Relaxed structures: Pm-3m RuAl(100) on Pnma PbCl2(100)

9 cells of RuAl(100) on 2 of PbCl2(100), with [001] along [010]; the film is strained by +1.3% and +1.2% in the plane and −0.9% along its normal. The learned potential PET-MAD placed the film on the substrate, for up to three pairs of terminations. DFT then relaxed up to 6 Å on each side of the interface, with the rest of the substrate held and the rest of the film rigid, and the same atoms of each slab alone.

The interface (36 Al, 40 Cl, 20 Pb and 36 Ru atoms), relaxed in r2SCAN+rVV10:
132
Lattice="9.048 0 0 0 9.0545 0 0 0 46.08" pbc="T T F"
Cl 1.135 4.573 6.99
Cl 5.659 4.573 6.99
Pb 3.393 3.667 8.343
Pb 7.917 3.667 8.343
Cl 3.389 5.844 9.854
Cl 7.913 5.844 9.854
Cl 1.141 2.896 10.323
Cl 5.665 2.896 10.323
Cl 1.13 8.431 11.015
Cl 5.654 8.431 11.015
Pb 1.129 5.373 11.822
Pb 5.653 5.373 11.822
Pb 3.372 0.805 12.092
Pb 7.896 0.805 12.092
Cl 3.388 3.852 12.802
Cl 7.912 3.852 12.802
Cl 3.393 7.586 13.712
Cl 7.917 7.586 13.712
Cl 1.131 1.469 14.039
Cl 5.655 1.469 14.039
Cl 1.131 5.206 14.952
Cl 5.655 5.206 14.952
Pb 1.131 8.178 15.676
Pb 5.655 8.178 15.676
Pb 3.393 3.651 15.858
Pb 7.917 3.651 15.858
Cl 3.393 0.679 16.582
Cl 7.917 0.679 16.582
Cl 3.393 5.996 17.495
Cl 7.917 5.996 17.495
Cl 1.131 3.058 17.822
Cl 5.655 3.058 17.822
Cl 1.131 8.376 18.735
Cl 5.655 8.376 18.735
Pb 1.131 5.404 19.459
Pb 5.655 5.404 19.459
Pb 3.393 0.876 19.642
Pb 7.917 0.876 19.642
Cl 3.393 3.848 20.366
Cl 7.917 3.848 20.366
Cl 3.393 7.586 21.279
Cl 7.917 7.586 21.279
Cl 1.043 1.407 21.582
Cl 5.684 1.49 21.704
Cl 5.747 5.265 22.445
Cl 1.12 5.126 22.489
Pb 0.916 8.1 23.231
Pb 7.769 3.423 23.32
Pb 5.301 8.261 23.383
Pb 3.59 3.853 23.465
Cl 3.204 0.751 24.269
Cl 7.899 0.539 24.415
Cl 8.089 6.007 24.896
Cl 3.462 6.221 24.928
Cl 5.72 3.208 25.17
Cl 8.241 2.591 27.211
Pb 6.016 5.793 27.32
Cl 3.311 3.084 27.358
Pb 0.389 5.953 27.36
Cl 3.411 8.585 27.414
Ru 4.308 1.326 28.869
Ru 1.692 4 28.926
Ru 7.777 4.237 28.948
Ru 7.94 1.096 29.004
Ru 4.602 4.172 29.044
Ru 4.67 7.475 29.043
Ru 1.735 7.662 28.964
Ru 7.725 7.53 29.083
Ru 1.571 1.291 29.22
Al 3.14 5.816 30.32
Al 6.174 2.728 30.357
Al 0.189 5.804 30.401
Al 6.194 5.787 30.396
Al 6.098 8.934 30.445
Al 0.134 2.815 30.561
Al 3.169 2.78 30.626
Al 0.21 8.788 30.627
Al 3.196 8.881 30.629
Ru 7.675 1.28 31.922
Ru 1.662 4.337 31.918
Ru 4.697 4.327 31.904
Ru 7.674 4.309 31.891
Ru 1.692 7.278 31.928
Ru 4.689 7.298 31.912
Ru 7.677 7.304 31.903
Ru 1.649 1.296 32.017
Ru 4.694 1.311 31.974
Al 0.128 2.826 33.41
Al 3.182 2.839 33.424
Al 6.197 2.824 33.405
Al 0.137 5.81 33.393
Al 3.194 5.803 33.407
Al 6.191 5.809 33.403
Al 0.133 8.798 33.416
Al 3.187 8.806 33.424
Al 6.191 8.809 33.404
Ru 1.663 1.285 34.875
Ru 4.679 1.285 34.875
Ru 7.695 1.285 34.875
Ru 1.663 4.304 34.875
Ru 4.679 4.304 34.875
Ru 7.695 4.304 34.875
Ru 1.663 7.322 34.875
Ru 4.679 7.322 34.875
Ru 7.695 7.322 34.875
Al 0.156 2.795 36.304
Al 3.172 2.795 36.304
Al 6.188 2.795 36.304
Al 0.156 5.813 36.304
Al 3.172 5.813 36.304
Al 6.188 5.813 36.304
Al 0.156 8.831 36.304
Al 3.172 8.831 36.304
Al 6.188 8.831 36.304
Ru 1.663 1.284 37.866
Ru 4.679 1.284 37.866
Ru 7.695 1.284 37.866
Ru 1.663 4.302 37.866
Ru 4.679 4.302 37.866
Ru 7.695 4.302 37.866
Ru 1.663 7.32 37.866
Ru 4.679 7.32 37.866
Ru 7.695 7.32 37.866
Al 0.155 2.796 39.097
Al 3.171 2.796 39.097
Al 6.187 2.796 39.097
Al 0.155 5.814 39.097
Al 3.171 5.814 39.097
Al 6.187 5.814 39.097
Al 0.155 8.832 39.097
Al 3.171 8.832 39.097
Al 6.187 8.832 39.097

The strained slab of Pm-3m RuAl(100) alone (36 Al and 36 Ru atoms), relaxed in r2SCAN+rVV10:
72
Lattice="9.048 0 0 0 9.0545 0 0 0 24" pbc="T T F"
Ru 6.924 1.196 6.993
Ru 1.038 1.272 6.999
Ru 3.85 1.904 6.95
Ru 0.72 4.457 7.024
Ru 7.178 4.496 7.035
Ru 3.896 6.986 6.954
Ru 1.059 7.621 6.993
Ru 6.852 7.636 7.013
Ru 3.912 4.447 7.11
Al 8.47 2.789 8.382
Al 5.59 2.933 8.388
Al 5.565 5.948 8.438
Al 8.481 6.123 8.395
Al 2.513 8.974 8.429
Al 5.308 8.985 8.381
Al 8.506 8.963 8.448
Al 2.264 2.965 8.46
Al 2.279 5.936 8.463
Ru 3.933 1.494 9.82
Ru 3.941 4.44 9.816
Ru 3.934 7.41 9.832
Ru 0.927 1.403 9.906
Ru 6.94 1.387 9.867
Ru 0.844 4.45 9.886
Ru 7.013 4.445 9.85
Ru 0.934 7.496 9.913
Ru 6.936 7.507 9.877
Al 5.454 2.946 11.33
Al 2.426 2.953 11.343
Al 2.428 5.939 11.342
Al 5.45 5.944 11.335
Al 2.47 8.98 11.339
Al 5.402 8.98 11.331
Al 8.447 2.91 11.355
Al 8.446 5.985 11.356
Al 8.451 8.976 11.373
Ru 0.917 1.43 12.804
Ru 3.933 1.43 12.804
Ru 6.949 1.43 12.804
Ru 0.917 4.448 12.804
Ru 3.933 4.448 12.804
Ru 6.949 4.448 12.804
Ru 0.917 7.466 12.804
Ru 3.933 7.466 12.804
Ru 6.949 7.466 12.804
Al 2.426 2.939 14.233
Al 5.442 2.939 14.233
Al 8.458 2.939 14.233
Al 2.426 5.957 14.233
Al 5.442 5.957 14.233
Al 8.458 5.957 14.233
Al 2.426 8.976 14.233
Al 5.442 8.976 14.233
Al 8.458 8.976 14.233
Ru 0.917 1.429 15.794
Ru 3.933 1.429 15.794
Ru 6.949 1.429 15.794
Ru 0.917 4.447 15.794
Ru 3.933 4.447 15.794
Ru 6.949 4.447 15.794
Ru 0.917 7.465 15.794
Ru 3.933 7.465 15.794
Ru 6.949 7.465 15.794
Al 2.425 2.941 17.026
Al 5.441 2.941 17.026
Al 8.457 2.941 17.026
Al 2.425 5.959 17.026
Al 5.441 5.959 17.026
Al 8.457 5.959 17.026
Al 2.425 8.977 17.026
Al 5.441 8.977 17.026
Al 8.457 8.977 17.026

The interface (36 Al, 40 Cl, 20 Pb and 36 Ru atoms), relaxed in r2SCAN+rVV10:
132
Lattice="9.048 0 0 0 9.0545 0 0 0 44.8" pbc="T T F"
Cl 3.401 5.973 6.903
Cl 7.925 5.973 6.903
Cl 1.135 8.734 7.75
Cl 5.659 8.734 7.75
Pb 1.153 5.901 8.569
Pb 5.677 5.901 8.569
Pb 3.387 0.974 9.025
Pb 7.911 0.974 9.025
Cl 3.391 3.805 9.546
Cl 7.915 3.805 9.546
Cl 3.395 7.614 10.507
Cl 7.919 7.614 10.507
Cl 1.133 1.461 10.923
Cl 5.657 1.461 10.923
Cl 1.13 5.219 11.8
Cl 5.654 5.219 11.8
Pb 1.131 8.178 12.512
Pb 5.655 8.178 12.512
Pb 3.393 3.651 12.695
Pb 7.917 3.651 12.695
Cl 3.393 0.679 13.419
Cl 7.917 0.679 13.419
Cl 3.393 5.996 14.332
Cl 7.917 5.996 14.332
Cl 1.131 3.058 14.659
Cl 5.655 3.058 14.659
Cl 1.131 8.376 15.572
Cl 5.655 8.376 15.572
Pb 1.131 5.404 16.296
Pb 5.655 5.404 16.296
Pb 3.393 0.876 16.478
Pb 7.917 0.876 16.478
Cl 3.393 3.848 17.202
Cl 7.917 3.848 17.202
Cl 3.393 7.586 18.115
Cl 7.917 7.586 18.115
Cl 1.131 1.469 18.442
Cl 5.655 1.469 18.442
Cl 1.131 5.206 19.355
Cl 5.655 5.206 19.355
Pb 1.131 8.178 20.079
Pb 5.655 8.178 20.079
Pb 3.381 3.77 20.2
Pb 7.945 3.569 20.35
Cl 3.367 0.73 20.873
Cl 7.967 0.646 21.013
Cl 3.484 6.181 21.781
Cl 7.839 6.059 21.878
Cl 1.28 3.193 22.238
Cl 5.546 3.169 22.241
Cl 5.583 8.563 23.233
Pb 3.131 1.448 23.478
Pb 5.604 5.833 23.45
Cl 1.305 8.57 23.63
Cl 6.504 3.119 25.747
Cl 1.168 3.013 25.764
Pb 8.375 0.112 25.875
Cl 3.563 5.855 25.867
Pb 8.416 6.047 25.918
Cl 4.167 0.256 26.054
Ru 0.947 1.537 27.632
Ru 6.698 1.571 27.596
Ru 0.889 4.529 27.633
Ru 6.732 4.585 27.627
Ru 3.825 1.911 27.705
Ru 3.795 4.303 27.667
Ru 3.785 7.53 27.656
Ru 0.831 7.61 27.829
Ru 6.814 7.588 27.794
Al 8.332 3.051 29.019
Al 2.379 0.102 29.135
Al 5.287 0.086 29.134
Al 8.322 0.138 29.093
Al 2.328 5.997 29.143
Al 5.277 6.024 29.116
Al 8.335 5.997 29.095
Al 2.215 3.08 29.274
Al 5.42 3.077 29.251
Ru 0.775 1.545 30.595
Ru 6.85 1.549 30.597
Ru 3.822 1.575 30.594
Ru 0.765 4.576 30.609
Ru 3.819 4.557 30.611
Ru 6.855 4.58 30.599
Ru 0.789 7.593 30.554
Ru 3.813 7.585 30.556
Ru 6.839 7.588 30.557
Al 2.314 0.042 32.049
Al 5.32 0.037 32.051
Al 8.338 0.033 32.06
Al 2.296 3.06 32.078
Al 5.335 3.063 32.08
Al 8.338 3.058 32.068
Al 2.308 6.09 32.052
Al 5.319 6.092 32.052
Al 8.337 6.098 32.064
Ru 0.799 1.555 33.531
Ru 3.815 1.555 33.531
Ru 6.831 1.555 33.531
Ru 0.799 4.573 33.531
Ru 3.815 4.573 33.531
Ru 6.831 4.573 33.531
Ru 0.799 7.591 33.531
Ru 3.815 7.591 33.531
Ru 6.831 7.591 33.531
Al 2.308 0.046 34.96
Al 5.324 0.046 34.96
Al 8.34 0.046 34.96
Al 2.308 3.064 34.96
Al 5.324 3.064 34.96
Al 8.34 3.064 34.96
Al 2.308 6.082 34.96
Al 5.324 6.082 34.96
Al 8.34 6.082 34.96
Ru 0.799 1.553 36.521
Ru 3.815 1.553 36.521
Ru 6.831 1.553 36.521
Ru 0.799 4.572 36.521
Ru 3.815 4.572 36.521
Ru 6.831 4.572 36.521
Ru 0.799 7.59 36.521
Ru 3.815 7.59 36.521
Ru 6.831 7.59 36.521
Al 2.308 0.047 37.753
Al 5.323 0.047 37.753
Al 8.339 0.047 37.753
Al 2.308 3.066 37.753
Al 5.323 3.066 37.753
Al 8.339 3.066 37.753
Al 2.308 6.084 37.753
Al 5.323 6.084 37.753
Al 8.339 6.084 37.753

The interface (36 Al, 40 Cl, 20 Pb and 36 Ru atoms), relaxed in r2SCAN+rVV10:
132
Lattice="9.048 0 0 0 9.0545 0 0 0 44.8" pbc="T T F"
Cl 3.401 5.973 6.764
Cl 7.925 5.973 6.764
Cl 1.135 8.734 7.611
Cl 5.659 8.734 7.611
Pb 1.153 5.901 8.43
Pb 5.677 5.901 8.43
Pb 3.387 0.974 8.887
Pb 7.911 0.974 8.887
Cl 3.391 3.805 9.407
Cl 7.915 3.805 9.407
Cl 3.395 7.614 10.369
Cl 7.919 7.614 10.369
Cl 1.133 1.461 10.784
Cl 5.657 1.461 10.784
Cl 1.13 5.219 11.662
Cl 5.654 5.219 11.662
Pb 1.131 8.178 12.374
Pb 5.655 8.178 12.374
Pb 3.393 3.651 12.556
Pb 7.917 3.651 12.556
Cl 3.393 0.679 13.28
Cl 7.917 0.679 13.28
Cl 3.393 5.996 14.193
Cl 7.917 5.996 14.193
Cl 1.131 3.058 14.52
Cl 5.655 3.058 14.52
Cl 1.131 8.376 15.433
Cl 5.655 8.376 15.433
Pb 1.131 5.404 16.157
Pb 5.655 5.404 16.157
Pb 3.393 0.876 16.34
Pb 7.917 0.876 16.34
Cl 3.393 3.848 17.064
Cl 7.917 3.848 17.064
Cl 3.393 7.586 17.977
Cl 7.917 7.586 17.977
Cl 1.131 1.469 18.303
Cl 5.655 1.469 18.303
Cl 1.131 5.206 19.217
Cl 5.655 5.206 19.217
Pb 1.131 8.178 19.941
Pb 5.655 8.178 19.941
Pb 7.879 3.792 20.099
Pb 3.358 3.779 20.203
Cl 7.932 0.766 20.711
Cl 3.39 0.74 20.783
Cl 3.488 6.149 21.658
Cl 7.807 5.981 21.807
Cl 5.577 3.144 22.258
Cl 1.408 3.124 22.364
Cl 1.075 8.52 23.02
Cl 5.705 8.568 22.955
Pb 3.142 1.251 23.579
Pb 8.045 1.42 23.593
Pb 5.585 5.646 23.625
Cl 3.878 4.018 25.45
Cl 7.324 4.227 25.434
Cl 1.048 1.541 25.634
Cl 6.46 0.817 25.757
Pb 1.124 5.768 25.874
Al 3.969 4.256 27.849
Al 7.04 4.281 27.853
Al 0.972 1.321 27.987
Al 6.972 1.284 27.968
Al 0.971 4.147 27.997
Al 3.967 7.367 28.025
Al 7.025 7.362 28.047
Al 0.963 7.506 27.966
Al 3.999 1.299 28.108
Ru 2.467 5.814 29.175
Ru 5.496 5.801 29.151
Ru 8.54 5.818 29.188
Ru 2.5 2.796 29.33
Ru 5.505 2.83 29.251
Ru 8.477 2.784 29.289
Ru 5.492 8.828 29.333
Ru 2.483 8.867 29.325
Ru 8.498 8.875 29.308
Al 3.994 4.353 30.75
Al 7.006 4.351 30.748
Al 0.962 1.311 30.816
Al 4.012 1.311 30.837
Al 6.982 1.309 30.812
Al 0.963 4.333 30.765
Al 0.97 7.308 30.763
Al 3.979 7.284 30.777
Al 7.012 7.289 30.78
Ru 2.479 2.822 32.276
Ru 5.498 2.828 32.272
Ru 8.506 2.819 32.273
Ru 2.475 5.82 32.252
Ru 5.496 5.821 32.256
Ru 8.513 5.822 32.255
Ru 2.476 8.834 32.271
Ru 5.496 8.829 32.277
Ru 8.51 8.835 32.273
Al 0.97 1.298 33.71
Al 3.986 1.298 33.71
Al 7.002 1.298 33.71
Al 0.97 4.316 33.71
Al 3.986 4.316 33.71
Al 7.002 4.316 33.71
Al 0.97 7.335 33.71
Al 3.986 7.335 33.71
Al 7.002 7.335 33.71
Ru 2.48 2.808 35.194
Ru 5.496 2.808 35.194
Ru 8.512 2.808 35.194
Ru 2.48 5.827 35.194
Ru 5.496 5.827 35.194
Ru 8.512 5.827 35.194
Ru 2.48 8.845 35.194
Ru 5.496 8.845 35.194
Ru 8.512 8.845 35.194
Al 0.972 1.3 36.652
Al 3.988 1.3 36.652
Al 7.004 1.3 36.652
Al 0.972 4.318 36.652
Al 3.988 4.318 36.652
Al 7.004 4.318 36.652
Al 0.972 7.336 36.652
Al 3.988 7.336 36.652
Al 7.004 7.336 36.652
Ru 2.48 2.809 38.014
Ru 5.496 2.809 38.014
Ru 8.512 2.809 38.014
Ru 2.48 5.827 38.014
Ru 5.496 5.827 38.014
Ru 8.512 5.827 38.014
Ru 2.48 8.845 38.014
Ru 5.496 8.845 38.014
Ru 8.512 8.845 38.014

The strained slab of Pm-3m RuAl(100) alone (36 Al and 36 Ru atoms), relaxed in r2SCAN+rVV10:
72
Lattice="9.048 0 0 0 9.0545 0 0 0 23.04" pbc="T T F"
Al 0.972 1.301 6.527
Al 3.988 1.301 6.527
Al 7.004 1.301 6.527
Al 0.972 4.319 6.527
Al 3.988 4.319 6.527
Al 7.004 4.319 6.527
Al 0.972 7.337 6.527
Al 3.988 7.337 6.527
Al 7.004 7.337 6.527
Ru 2.48 2.81 7.742
Ru 5.496 2.81 7.742
Ru 8.512 2.81 7.742
Ru 2.48 5.828 7.742
Ru 5.496 5.828 7.742
Ru 8.512 5.828 7.742
Ru 2.48 8.846 7.742
Ru 5.496 8.846 7.742
Ru 8.512 8.846 7.742
Al 0.972 1.301 9.294
Al 3.988 1.301 9.294
Al 7.004 1.301 9.294
Al 0.972 4.319 9.294
Al 3.988 4.319 9.294
Al 7.004 4.319 9.294
Al 0.972 7.337 9.294
Al 3.988 7.337 9.294
Al 7.004 7.337 9.294
Ru 2.48 2.81 10.761
Ru 5.496 2.81 10.761
Ru 8.512 2.81 10.761
Ru 2.48 5.828 10.761
Ru 5.496 5.828 10.761
Ru 8.512 5.828 10.761
Ru 2.48 8.846 10.761
Ru 5.496 8.846 10.761
Ru 8.512 8.846 10.761
Al 0.971 1.3 12.21
Al 3.987 1.3 12.21
Al 7.003 1.3 12.21
Al 0.971 4.319 12.21
Al 3.987 4.319 12.21
Al 7.003 4.319 12.21
Al 0.971 7.337 12.21
Al 3.987 7.337 12.21
Al 7.003 7.337 12.21
Ru 2.481 2.811 13.693
Ru 5.497 2.811 13.693
Ru 8.513 2.811 13.693
Ru 2.481 5.829 13.693
Ru 5.497 5.829 13.693
Ru 8.513 5.829 13.693
Ru 2.481 8.847 13.693
Ru 5.497 8.847 13.693
Ru 8.513 8.847 13.693
Al 0.973 1.302 15.152
Al 3.989 1.302 15.152
Al 7.005 1.302 15.152
Al 0.973 4.32 15.152
Al 3.989 4.32 15.152
Al 7.005 4.32 15.152
Al 0.973 7.338 15.152
Al 3.989 7.338 15.152
Al 7.005 7.338 15.152
Ru 2.482 2.811 16.514
Ru 5.498 2.811 16.514
Ru 8.514 2.811 16.514
Ru 2.482 5.83 16.514
Ru 5.498 5.83 16.514
Ru 8.514 5.83 16.514
Ru 2.482 8.848 16.514
Ru 5.498 8.848 16.514
Ru 8.514 8.848 16.514
